Relaxed point defects in SbLi3Cd2O6 (Fddd)

Each is one defect in a periodic cell, named by the atoms that it adds and removes. Nearby atoms may have rearranged, and its site needn't be the most stable one. Unless it was free, the lattice is the bulk crystal's, which may come from another functional.

One interstitial H atom (Cd16HLi24O48Sb8, charge -1), loosely relaxed in r2SCAN:
97
Lattice="0 -4.5977 -9.3094 6.1043 -9.1955 0 -6.1043 -9.1955 0" pbc="T T T"
Cd -0.749 -19.487 -8.646
Cd -3.817 -14.922 -8.611
Cd 2.376 -14.879 -8.6
Cd -0.766 -10.329 -8.636
O -0.429 -21.656 -8.518
Li -0.716 -14.919 -8.466
H 3.876 -13.805 -8.509
O 1.951 -12.305 -8.461
Li 2.311 -10.35 -8.533
Li -3.787 -10.342 -8.469
Li -0.712 -5.841 -8.452
O -0.875 -17.213 -8.39
O 2.365 -8.083 -8.379
O 2.366 -17.255 -8.334
O -3.791 -12.582 -8.322
O -0.791 -12.625 -8.309
O -0.859 -8.008 -8.337
Li 0.779 -17.423 -6.956
Sb -2.301 -17.248 -6.983
O -2.298 -15.257 -6.974
O 0.776 -14.562 -7.028
Sb -5.304 -12.577 -7.011
Li -2.296 -12.598 -6.98
Sb 0.714 -12.562 -6.986
Li 3.792 -12.484 -7.031
O -2.307 -10.067 -6.983
O 3.795 -10.054 -7.007
Li 0.739 -8.28 -6.952
O 0.747 -5.383 -7.027
O 0.803 -19.758 -6.949
O 0.64 -10.54 -6.859
Sb -2.303 -8.085 -6.926
O 3.778 -15.35 -6.794
O 2.216 -12.632 -5.651
O 5.406 -12.583 -5.686
O -0.847 -17.281 -5.601
O -3.922 -12.672 -5.552
O 2.379 -8.023 -5.572
Li -0.784 -19.561 -5.506
O 2.362 -17.291 -5.519
Li -3.809 -14.946 -5.481
Li 2.285 -14.939 -5.505
O -0.654 -12.631 -5.525
O -0.846 -8.153 -5.529
Cd -0.73 -14.957 -5.387
Li -0.779 -10.282 -5.427
Cd -0.718 -5.753 -5.363
Cd -3.795 -10.372 -5.294
Cd 2.278 -10.335 -5.331
Cd -2.266 -12.651 -3.956
Cd 3.821 -12.672 -4.038
Cd 0.733 -17.264 -3.933
O 4.014 -10.365 -3.894
Cd 0.759 -8.053 -3.932
O 0.853 -14.934 -3.753
Li 0.742 -12.639 -3.837
Li 3.825 -8.072 -3.823
Li -2.285 -8.034 -3.823
O 0.897 -5.706 -3.777
Li 0.818 -3.477 -3.848
O -2.349 -14.968 -3.735
O -5.367 -10.392 -3.673
O 0.704 -10.403 -3.658
O -2.166 -10.332 -3.708
O -2.366 -5.782 -3.726
Sb 2.288 -14.93 -2.351
O 2.264 -12.932 -2.401
Sb 5.325 -10.438 -2.375
Li -0.754 -5.493 -2.351
O -0.671 -3.265 -2.449
O -0.813 -17.628 -2.33
Li -0.77 -14.891 -2.332
O -3.782 -12.943 -2.319
O -0.761 -12.359 -2.285
Li 2.252 -10.588 -2.344
Li -3.815 -10.363 -2.31
Sb -0.758 -10.362 -2.284
O -0.751 -8.374 -2.29
O -3.822 -7.732 -2.313
O 2.297 -7.728 -2.333
Sb 2.307 -5.743 -2.342
O 3.796 -10.682 -1.193
O 0.861 -14.928 -0.966
O 0.81 -5.729 -0.995
Li 0.706 -17.224 -0.853
O -2.384 -14.944 -0.938
Li 3.78 -12.644 -0.856
O -5.515 -10.369 -0.888
O -2.238 -10.378 -0.929
O -2.392 -5.651 -0.939
Li -2.282 -12.622 -0.816
O 0.639 -10.345 -0.849
Li 0.777 -7.951 -0.815
Cd 0.807 -12.63 -0.661
Cd 3.779 -8.124 -0.668
Cd -2.287 -8.015 -0.696
Cd 0.763 -3.445 -0.684

One interstitial H atom (Cd36HLi54O108Sb18, charge +1), relaxed in r2SCAN:
217
Lattice="9.1565 0 -9.3094 -9.1565 0 -9.3094 9.1565 13.7932 0" pbc="T T T"
Li 2.294 3.46 -17.806
Li 5.349 8.037 -17.785
Li 8.389 12.642 -17.75
Sb 0.782 1.169 -16.256
O 0.769 3.171 -16.27
O 3.833 3.762 -16.311
Sb 3.822 5.757 -16.296
O 3.809 7.746 -16.283
O 6.872 8.335 -16.287
Sb 6.877 10.33 -16.28
O 6.88 12.329 -16.274
O 9.914 12.972 -16.244
Li -0.844 3.654 -14.986
O 2.26 1.136 -14.899
O 5.239 5.712 -14.881
O 2.372 5.755 -14.89
O 8.313 10.303 -14.884
O 5.436 10.361 -14.887
Li 5.385 3.437 -14.803
Li 8.392 8.027 -14.792
Li 2.294 8.074 -14.793
Li 5.338 12.62 -14.79
Li 11.465 12.591 -14.791
O -0.516 1.259 -14.705
Cd 2.375 3.45 -14.677
Cd 5.342 8.04 -14.648
Cd 8.388 12.631 -14.638
H 0.16 2.529 -13.747
Cd -2.311 1.118 -13.272
Cd 3.844 1.108 -13.26
Cd 6.864 5.742 -13.274
Cd 0.756 5.795 -13.301
Cd 3.817 10.344 -13.269
Cd 9.929 10.316 -13.271
O 0.552 3.264 -13.185
Li 0.828 0.814 -13.065
Li 3.81 5.749 -13.124
Li 6.863 10.323 -13.134
O -2.243 3.444 -12.993
O 3.868 3.438 -12.992
O 6.761 3.411 -13.042
O 3.719 8.021 -13.037
O 9.828 8.001 -13.035
O 0.84 8.098 -13.039
O 6.953 8.068 -13.033
O 6.784 12.596 -13.023
O 10.023 12.637 -13.018
O 12.89 12.584 -13.017
O 3.916 12.669 -13.033
O -0.733 5.376 -11.684
O 2.268 6.054 -11.668
O -3.814 0.831 -11.619
O 2.287 0.814 -11.633
O -0.788 1.428 -11.609
O 5.35 1.438 -11.62
Li 2.391 3.265 -11.562
Li -3.853 3.447 -11.635
Sb -0.828 3.406 -11.587
Sb 5.346 3.432 -11.628
Li 8.395 3.44 -11.635
O 5.331 5.425 -11.639
O 8.386 6.044 -11.635
Li 5.335 8.048 -11.637
Sb 8.389 8.041 -11.637
Li 11.448 8.042 -11.635
Li -0.762 8.142 -11.636
Sb 2.282 8.053 -11.641
O 2.29 10.046 -11.629
O 8.393 10.045 -11.634
O 5.34 10.637 -11.627
O 11.455 10.611 -11.623
Li 8.38 12.512 -11.61
Li 2.294 12.64 -11.625
Sb 5.339 12.63 -11.624
Sb 11.465 12.599 -11.61
Li 14.514 12.619 -11.623
O 0.738 3.438 -10.361
O -2.192 3.435 -10.173
O 3.911 3.399 -10.219
O 10.009 3.414 -10.232
O -5.428 3.471 -10.238
O 6.785 3.466 -10.238
Li 0.781 5.736 -10.166
O 0.842 8.014 -10.249
O 6.951 8.011 -10.24
O 13.071 8 -10.237
O -2.365 8.07 -10.244
O 3.714 8.055 -10.24
O 9.825 8.07 -10.237
O 3.9 12.609 -10.227
O 10.013 12.582 -10.231
O 16.117 12.615 -10.224
O 0.678 12.679 -10.221
O 6.78 12.653 -10.227
O 12.893 12.651 -10.218
Li -2.303 1.079 -10.108
Li 3.844 1.11 -10.104
Li 6.861 5.749 -10.148
Li 9.923 10.318 -10.122
Li 3.808 10.353 -10.131
Cd -5.343 1.141 -9.987
Cd 0.758 1.109 -9.987
Cd 6.885 1.14 -9.984
Cd 3.795 5.732 -10.019
Cd 9.918 5.747 -10.004
Cd -2.274 5.767 -10.006
Cd 0.769 10.348 -9.988
Cd 6.864 10.328 -9.988
Cd 12.987 10.321 -9.982
Cd -3.82 3.44 -8.611
Cd 2.271 3.43 -8.619
Cd 8.4 3.444 -8.631
Cd -0.759 8.04 -8.619
Cd 5.328 8.045 -8.629
Cd 11.444 8.042 -8.621
Cd 2.277 12.641 -8.596
Cd 8.396 12.626 -8.607
Cd 14.509 12.631 -8.601
Li 5.317 3.447 -8.496
Li 2.288 8.036 -8.486
Li 8.395 8.046 -8.484
Li 5.338 12.626 -8.473
Li 11.45 12.615 -8.461
O -3.726 1.106 -8.371
O 2.372 1.11 -8.377
O -6.985 1.178 -8.385
O -0.854 1.171 -8.377
O 5.246 1.165 -8.384
Li -0.81 3.44 -8.403
O -0.67 5.698 -8.401
O 5.415 5.721 -8.392
O 11.535 5.72 -8.378
O -3.893 5.782 -8.376
O 2.191 5.75 -8.396
O 8.3 5.769 -8.381
O 2.373 10.316 -8.37
O 8.487 10.304 -8.375
O 14.6 10.31 -8.372
O -0.841 10.367 -8.366
O 5.248 10.368 -8.376
O 11.363 10.361 -8.371
O 8.427 1.135 -8.259
Li -5.325 1.105 -6.972
Sb -2.286 1.135 -6.973
Li 0.761 1.129 -6.974
Sb 3.81 1.139 -6.98
Li 6.793 1.212 -7.023
O -2.291 3.132 -6.967
O 3.807 3.133 -6.984
O 0.749 3.737 -6.993
O 6.85 3.751 -6.998
Li -2.292 5.745 -6.982
Sb 0.758 5.735 -6.993
Li 3.801 5.741 -6.991
Sb 6.846 5.756 -7.003
Li 9.931 5.75 -7.003
O 0.767 7.73 -6.99
O 6.863 7.744 -6.986
O 3.812 8.339 -6.982
O 9.921 8.338 -6.973
Li 0.765 10.293 -6.975
Sb 3.815 10.335 -6.977
Li 6.868 10.336 -6.978
Sb 9.923 10.337 -6.975
Li 12.976 10.332 -6.972
O 3.811 12.334 -6.968
O 9.928 12.333 -6.977
O 6.872 12.934 -6.974
O 12.976 12.939 -6.971
O -0.843 1.111 -5.58
O 5.276 1.125 -5.604
O -3.719 1.162 -5.576
O 2.387 1.168 -5.573
O 2.197 5.703 -5.595
O 8.295 5.688 -5.593
O -0.683 5.763 -5.599
O 5.429 5.767 -5.588
O 5.254 10.304 -5.58
O 11.36 10.31 -5.577
O 2.377 10.361 -5.58
O 8.482 10.374 -5.581
Li 2.286 3.441 -5.481
Li 5.334 8.047 -5.482
Li 8.4 12.634 -5.474
Cd 8.382 8.052 -5.352
Cd -0.758 3.439 -5.333
Cd 5.324 3.447 -5.343
Cd 2.288 8.03 -5.346
Cd 5.351 12.626 -5.337
Cd 11.448 12.633 -5.334
Cd 0.764 1.14 -3.96
Cd 3.809 5.744 -3.965
Cd 6.872 10.346 -3.96
Li -2.283 1.131 -3.818
Li 3.8 1.138 -3.807
Li 0.758 5.741 -3.826
Li 6.851 5.747 -3.831
Li 3.826 10.323 -3.822
Li 9.922 10.351 -3.821
O 3.722 3.417 -3.723
O 0.846 3.469 -3.717
O 6.791 8.014 -3.723
O 3.911 8.063 -3.727
O 9.838 12.608 -3.707
O 6.961 12.67 -3.71
O -0.752 0.844 -2.309
O 2.295 1.447 -2.324
Sb 2.288 3.444 -2.324
O 2.289 5.439 -2.325
O 5.359 6.04 -2.334
Sb 5.349 8.039 -2.329
O 5.348 10.034 -2.324
O 8.394 10.64 -2.312
Sb 8.399 12.638 -2.311
Li 0.802 1.137 -0.851
Li 3.822 5.749 -0.828
Li 6.874 10.345 -0.817
